Relaxed structures from a DFT study of Y(EtCp)3 adsorbed on α-cristobalite SiO2(101) with 4.9 single silanols per nm²

They can include metastable forms and reference structures, such as a clean host or a free molecule. Learned potentials proposed many of the starting structures, and made any amorphous part.

A slab (C21H43O64Si32Y), relaxed in r2SCAN+rVV10 with the first 40 atoms held:
161
Lattice="12.8567 0 0 -2.0524 12.6918 0 0 0 32" pbc="T T F"
H 7.08 2.814 5
H 3.353 5.987 5
H -0.375 9.16 5
H 8.755 12.333 5
H 1.73 0.184 5.474
H 10.859 3.357 5.474
H 7.132 6.53 5.474
H 3.405 9.703 5.474
O 5.86 1.102 6.332
O 2.133 4.275 6.332
O 11.262 7.448 6.332
O 7.535 10.621 6.332
Si 6.589 2.542 6.355
Si 2.862 5.715 6.355
Si -0.866 8.888 6.355
Si 8.264 12.061 6.355
Si 2.254 0.294 6.843
O 9.267 0.518 6.773
Si 11.383 3.467 6.843
O 5.539 3.691 6.773
Si 7.656 6.64 6.843
O 1.812 6.864 6.773
Si 3.929 9.813 6.843
O 10.941 10.037 6.773
O 0 2.816 6.898
O 9.129 5.989 6.898
O 5.402 9.162 6.898
O 1.675 12.335 6.898
Si 5.232 0.017 7.345
O 2.383 1.84 7.29
Si 1.505 3.19 7.345
O 11.512 5.013 7.29
Si 10.634 6.363 7.345
O 7.785 8.186 7.29
Si 6.907 9.536 7.345
O 4.058 11.358 7.29
O 7.806 2.577 7.414
O 4.078 5.75 7.414
O 0.351 8.923 7.414
O 9.48 12.096 7.414
Si 9.106 1.724 7.833
O 10.411 2.672 7.866
Si 5.38 4.895 7.856
O 6.682 5.849 7.863
Si 1.645 8.065 7.854
O 2.955 9.013 7.866
Si 10.775 11.238 7.851
O -0.773 12.187 7.865
O 1.548 3.786 8.843
O 10.67 7.014 8.819
O 6.971 10.148 8.834
O 5.262 0.598 8.86
O 8.869 1.139 9.311
O 1.41 7.5 9.349
O 10.525 10.686 9.346
O 5.217 4.35 9.369
O 9.308 5.268 10.206
O 5.532 8.447 10.23
Si 4.639 0.32 10.326
O 0.19 2.069 10.312
Si 0.945 3.499 10.311
Si 10.048 6.707 10.27
Si 6.336 9.851 10.279
O 1.775 11.612 10.292
O 5.3 11.042 10.617
O 3.659 1.537 10.719
O -0.101 4.682 10.654
O 8.989 7.858 10.664
Si 9.438 1.317 10.806
O 10.891 0.632 10.923
Si 5.726 4.521 10.899
Si 1.932 7.642 10.875
Si 11.059 10.815 10.867
O 3.414 7.009 10.981
O -0.33 10.155 10.95
O 7.212 3.923 11.097
O 9.586 2.863 11.241
Si 8.767 4.251 11.349
Si 4.927 7.435 11.336
O 2.043 9.188 11.339
Si 12.394 1.039 11.377
O 2.118 3.525 11.419
O 5.792 6.073 11.362
O 11.225 6.714 11.375
O 7.478 9.852 11.417
Si 1.177 10.552 11.37
O -1.661 12.353 11.358
O 5.805 0.254 11.459
Si 5.142 12.18 11.747
O 8.384 0.566 11.77
Si 3.448 2.702 11.836
O 4.723 3.698 11.849
Si -0.339 5.829 11.77
O 0.944 6.811 11.848
Si 8.801 8.995 11.806
O 10.052 10.014 11.837
O 5.03 8.266 12.739
O 12.424 1.782 12.819
O 8.982 4.926 12.818
O 1.283 11.153 12.874
H 9.895 4.948 13.141
H 0.796 11.959 13.075
H 8.01 12.083 13.073
O -0.719 5.133 13.193
H 5.086 10.46 13.176
O 5.196 11.423 13.21
O 3.203 2.08 13.303
H 8.59 7.365 13.316
O 8.616 8.326 13.267
H -0.34 4.262 13.364
H 11.852 1.408 13.512
H 6.939 1.905 13.594
H 4.907 7.815 13.579
H 4.994 0.033 13.879
H 3.974 1.872 13.856
H 9.543 1.901 13.977
C 8.086 12.432 14.09
C 6.527 1.537 14.525
C 9.884 1.058 14.565
C 5.474 0.589 14.671
H 6.474 9.018 14.758
H 3.808 9.589 15.006
H 8.718 10.594 15.141
C 8.453 11.638 15.189
H 2.486 0.68 15.378
Y 5.796 12.137 15.524
C 5.972 9.46 15.609
C 4.588 9.773 15.734
C 6.911 1.943 15.816
C 5.193 0.431 16.043
C 10.092 1.071 15.965
H 7.658 2.682 16.051
H 1.833 11.429 16.116
C 8.393 12.444 16.347
C 2.714 0.514 16.432
H 9.617 3.111 16.358
C 1.954 12.402 16.603
C 6.116 1.236 16.753
C 10.137 2.282 16.847
C 6.607 9.859 16.8
H 2.803 1.494 16.905
H 11.182 2.606 16.929
H -0.185 12.683 16.882
H 7.658 9.756 17.02
C 4.4 10.367 16.995
H 8.649 12.129 17.349
H 3.462 10.687 17.413
C 5.651 10.458 17.651
H 2.109 12.21 17.669
H 6.135 1.363 17.827
H 8.539 1.748 18.219
C 9.584 2.065 18.252
H 10.146 1.292 18.779
H 9.644 2.979 18.844
C 5.878 10.953 19.047
H 6.889 11.364 19.136
H 5.189 11.776 19.263
H 6.382 9.025 19.904
H 4.676 9.443 20.041
C 5.688 9.848 20.089
H 5.861 10.222 21.1

A slab (C21H43O64Si32Y), relaxed in r2SCAN+rVV10 with the first 40 atoms held:
161
Lattice="12.8567 0 0 -2.0524 12.6918 0 0 0 32" pbc="T T F"
H 7.08 2.814 5
H 3.353 5.987 5
H -0.375 9.16 5
H 8.755 12.333 5
H 1.73 0.184 5.474
H 10.859 3.357 5.474
H 7.132 6.53 5.474
H 3.405 9.703 5.474
O 5.86 1.102 6.332
O 2.133 4.275 6.332
O 11.262 7.448 6.332
O 7.535 10.621 6.332
Si 6.589 2.542 6.355
Si 2.862 5.715 6.355
Si -0.866 8.888 6.355
Si 8.264 12.061 6.355
Si 2.254 0.294 6.843
O 9.267 0.518 6.773
Si 11.383 3.467 6.843
O 5.539 3.691 6.773
Si 7.656 6.64 6.843
O 1.812 6.864 6.773
Si 3.929 9.813 6.843
O 10.941 10.037 6.773
O 0 2.816 6.898
O 9.129 5.989 6.898
O 5.402 9.162 6.898
O 1.675 12.335 6.898
Si 5.232 0.017 7.345
O 2.383 1.84 7.29
Si 1.505 3.19 7.345
O 11.512 5.013 7.29
Si 10.634 6.363 7.345
O 7.785 8.186 7.29
Si 6.907 9.536 7.345
O 4.058 11.358 7.29
O 7.806 2.577 7.414
O 4.078 5.75 7.414
O 0.351 8.923 7.414
O 9.48 12.096 7.414
Si 5.38 4.896 7.839
Si 1.647 8.063 7.848
Si 9.101 1.717 7.851
O 10.409 2.668 7.866
O 6.681 5.849 7.866
O 2.953 9.015 7.865
Si 10.782 11.237 7.854
O -0.776 12.199 7.863
O 5.219 0.665 8.832
O 1.541 3.818 8.83
O 10.652 6.995 8.831
O 6.973 10.162 8.826
O 8.869 1.139 9.341
O 5.192 4.303 9.326
O 1.424 7.465 9.33
O 10.624 10.662 9.355
Si 4.637 0.362 10.308
O 0.133 2.141 10.275
Si 0.913 3.557 10.286
O 9.345 5.29 10.322
Si 10.063 6.741 10.312
O 5.556 8.485 10.261
Si 6.341 9.898 10.281
O 1.85 11.616 10.26
O 5.312 11.098 10.6
O -0.107 4.744 10.657
O 9.022 7.915 10.689
O 3.578 1.502 10.773
Si 5.753 4.497 10.826
Si 1.999 7.628 10.834
Si 9.416 1.289 10.856
O 3.475 6.982 10.929
Si -1.718 10.846 10.882
O 10.889 0.629 10.96
O 7.219 3.86 11.001
O -0.243 10.234 11.101
O 5.856 6.049 11.248
O 2.138 9.184 11.232
Si 12.397 1.064 11.321
O 9.578 2.839 11.28
Si 4.984 7.411 11.324
O -1.623 12.412 11.286
O 5.839 0.401 11.386
O 2.1 3.564 11.387
Si 8.745 4.222 11.386
O 11.27 6.792 11.389
O 7.5 9.911 11.404
Si 1.311 10.562 11.375
Si 3.438 2.751 11.787
O 4.736 3.69 11.785
Si -0.303 5.898 11.782
O 1.009 6.841 11.841
Si 8.832 9.077 11.812
O 10.105 10.07 11.843
Si 5.083 12.203 11.761
O 8.419 0.495 11.852
O 12.511 1.796 12.781
O 5.127 8.109 12.788
O 8.779 4.833 12.887
O 1.52 11.19 12.857
H 3.283 5.347 12.974
O -0.637 5.222 13.223
H 2.431 11.216 13.18
O 4.721 11.447 13.154
H 9.637 5.029 13.279
O 8.694 8.472 13.303
H 5.096 10.57 13.294
O 3.286 2.294 13.361
H -0.258 4.355 13.398
H 12.182 1.304 13.54
H 4.908 7.512 13.528
H 7.922 7.931 13.488
H 2.585 1.662 13.563
H 6.564 2.818 13.576
H 1.266 0.003 13.946
H 5.83 5.309 13.913
C 3.602 5.524 13.989
H 5.309 0.57 14.323
C 4.936 5.547 14.472
C 6.335 2.526 14.591
H -0.685 11.092 14.629
H 0.822 2.272 14.873
C -0.795 12.144 14.892
C 5.672 1.339 14.987
H 1.67 5.931 14.991
C 2.744 5.836 15.061
H 1.283 12.464 15.307
H -1.773 12.286 15.36
Y 3.957 3.323 15.58
C 1.412 2.342 15.776
C 6.658 3.242 15.758
H 7.184 4.185 15.795
C 0.325 12.595 15.824
C 4.877 5.846 15.857
C 3.522 6.037 16.223
C 2.219 1.31 16.334
C 5.585 1.334 16.389
H 0.919 4.386 16.482
H 5.726 5.949 16.516
C 1.456 3.464 16.626
H 0.366 11.921 16.684
C 6.167 2.533 16.881
H 5.152 0.55 16.99
C 2.77 1.83 17.523
H 2.721 7.558 17.463
C 3.011 6.504 17.553
C 2.322 3.16 17.697
H 2.087 5.972 17.798
H 3.402 1.289 18.21
H 8.514 2.485 18.346
C 6.384 2.893 18.32
H 6.497 3.978 18.413
H 2.543 3.796 18.542
H 4.898 6.973 18.519
C 4.01 6.363 18.694
H 7.519 1.121 18.848
H 4.339 5.327 18.807
C 7.62 2.206 18.906
H 5.505 2.621 18.916
H 3.571 6.683 19.639
H 7.77 2.481 19.952

A slab (C21H43O64Si32Y), relaxed in r2SCAN+rVV10 with the first 40 atoms held:
161
Lattice="12.8567 0 0 -2.0524 12.6918 0 0 0 32" pbc="T T F"
H 7.08 2.814 5
H 3.353 5.987 5
H -0.375 9.16 5
H 8.755 12.333 5
H 1.73 0.184 5.474
H 10.859 3.357 5.474
H 7.132 6.53 5.474
H 3.405 9.703 5.474
O 5.86 1.102 6.332
O 2.133 4.275 6.332
O 11.262 7.448 6.332
O 7.535 10.621 6.332
Si 6.589 2.542 6.355
Si 2.862 5.715 6.355
Si -0.866 8.888 6.355
Si 8.264 12.061 6.355
Si 2.254 0.294 6.843
O 9.267 0.518 6.773
Si 11.383 3.467 6.843
O 5.539 3.691 6.773
Si 7.656 6.64 6.843
O 1.812 6.864 6.773
Si 3.929 9.813 6.843
O 10.941 10.037 6.773
O 0 2.816 6.898
O 9.129 5.989 6.898
O 5.402 9.162 6.898
O 1.675 12.335 6.898
Si 5.232 0.017 7.345
O 2.383 1.84 7.29
Si 1.505 3.19 7.345
O 11.512 5.013 7.29
Si 10.634 6.363 7.345
O 7.785 8.186 7.29
Si 6.907 9.536 7.345
O 4.058 11.358 7.29
O 7.806 2.577 7.414
O 4.078 5.75 7.414
O 0.351 8.923 7.414
O 9.48 12.096 7.414
Si 5.378 4.894 7.85
Si 1.647 8.063 7.845
Si 10.782 11.239 7.85
Si 9.107 1.718 7.856
O 10.407 2.676 7.863
O 6.68 5.85 7.864
O 2.952 9.018 7.867
O -0.774 12.195 7.863
O 5.202 0.637 8.841
O 1.551 3.85 8.81
O 10.647 7.009 8.821
O 6.944 10.155 8.833
O 1.427 7.459 9.327
O 10.608 10.66 9.346
O 8.937 1.145 9.358
O 5.19 4.334 9.352
O 0.139 2.151 10.214
Si 4.612 0.423 10.33
Si 0.892 3.583 10.25
O 9.231 5.356 10.281
Si 10.003 6.778 10.278
O 5.447 8.558 10.298
Si 6.293 9.943 10.289
O 1.796 11.688 10.384
O -0.163 4.763 10.573
O 8.992 7.986 10.622
O 5.31 11.18 10.604
O 3.585 1.61 10.717
Si 1.945 7.628 10.845
Si 9.449 1.358 10.883
Si 5.695 4.545 10.876
Si -1.738 10.868 10.869
O 3.42 6.999 11.029
O 10.929 0.754 11.102
O 7.158 3.91 11.092
O -0.281 10.209 11.095
O -1.592 12.433 11.238
O 9.549 2.926 11.253
O 5.82 6.108 11.276
O 2.08 9.184 11.252
O 5.833 0.476 11.386
Si 12.478 1.114 11.353
O 2.052 3.633 11.37
Si 8.696 4.291 11.386
O 11.195 6.799 11.372
Si 4.937 7.454 11.367
O 7.446 9.92 11.42
Si 1.261 10.571 11.423
Si -0.384 5.88 11.721
Si 3.372 2.794 11.805
O 4.647 3.788 11.84
O 0.923 6.838 11.827
Si 8.806 9.113 11.779
O 10.054 10.133 11.831
Si 5.086 12.293 11.761
O 8.429 0.568 11.858
O -0.155 1.8 12.816
O 8.829 4.927 12.875
O 5.109 8.026 12.884
O 1.533 11.158 12.912
H 5.033 8.978 13.02
O -0.765 5.153 13.128
H 0.737 1.722 13.182
H 9.725 5.053 13.211
O 8.718 8.446 13.249
O 4.837 11.522 13.176
O 3.095 2.13 13.259
H -0.378 4.284 13.292
H 2.879 5.843 13.314
H 8.074 7.743 13.38
H 3.935 11.588 13.511
H 1.552 10.527 13.647
H 2.506 8.483 13.671
H 3.256 2.712 14.018
H 0.053 7.482 14.18
H -0.598 9.91 14.223
C 2.884 5.357 14.279
H 4.975 4.587 14.446
H 10.898 8.874 14.639
C 2.444 8.729 14.722
C 3.985 4.685 14.872
H 6.969 6.513 14.907
H 0.797 5.634 14.986
C -0.972 9.203 14.968
C -0.019 8.014 15.13
H 4.422 9.712 15.144
C 1.786 5.243 15.157
H 9.358 7.003 15.412
H 7.169 8.198 15.38
C 3.462 9.359 15.498
C 1.346 8.446 15.566
C 7.215 7.171 15.752
H -0.454 7.313 15.851
H -1.082 9.745 15.91
C 3.542 4.139 16.1
C 8.64 6.86 16.222
C 2.193 4.5 16.295
Y 3.555 6.873 16.339
H 8.712 5.829 16.572
H 4.137 3.569 16.798
C 6.208 6.997 16.848
C 2.987 9.458 16.819
C 1.71 8.86 16.872
H 6.075 4.793 17.034
H 8.921 7.517 17.047
H 0.44 3.647 17.172
C 5.776 5.766 17.393
C 1.347 4.17 17.489
H 5.767 9.084 17.458
C 5.616 8.026 17.619
H 0.38 6.108 17.673
H 1.071 8.809 17.744
H 3.514 9.894 17.653
H 1.896 3.477 18.133
C 0.952 5.412 18.289
C 4.897 6.029 18.463
C 4.798 7.437 18.606
H 1.841 5.94 18.66
H 4.412 5.29 19.086
H 0.346 5.16 19.161
H 4.219 7.961 19.353

The free adsorbate (C21H27Y), relaxed in r2SCAN+rVV10:
49
C21H27Y
Y 0.33 -0.087 -0.839
C -1.57 1.736 -0.161
C -2.348 0.746 -0.8
C -3.535 0.051 -0.214
C -4.846 0.7 -0.67
C -1.914 0.679 -2.144
C -0.92 1.671 -2.348
C -0.706 2.325 -1.119
H -1.683 2.045 0.871
H -3.48 0.091 0.878
H -3.547 -1.007 -0.488
H -5.708 0.197 -0.227
H -4.876 1.752 -0.383
H -4.944 0.651 -1.756
H -2.327 0.031 -2.906
H -0.42 1.883 -3.28
H -0.015 3.134 -0.936
C 1.079 -2.503 0.19
C 0.339 -1.862 1.206
C 0.829 -1.517 2.579
C 0.559 -2.643 3.581
C -1.001 -1.751 0.744
C -1.073 -2.302 -0.552
C 0.224 -2.752 -0.903
H 2.133 -2.731 0.238
H 1.904 -1.314 2.547
H 0.349 -0.599 2.934
H 0.923 -2.382 4.577
H -0.51 -2.848 3.65
H 1.053 -3.563 3.264
H -1.821 -1.338 1.311
H -1.955 -2.378 -1.169
H 0.499 -3.236 -1.83
C 2.953 -0.019 -0.462
C 2.606 1.353 -0.618
C 2.681 2.412 0.441
C 1.944 2.036 1.724
C 2.222 1.535 -1.96
C 2.295 0.291 -2.626
C 2.776 -0.665 -1.702
H 3.321 -0.477 0.445
H 3.73 2.618 0.681
H 2.274 3.345 0.04
H 2.356 1.126 2.163
H 0.879 1.862 1.529
H 2.007 2.826 2.474
H 1.894 2.468 -2.393
H 2.075 0.114 -3.67
H 2.967 -1.706 -1.912
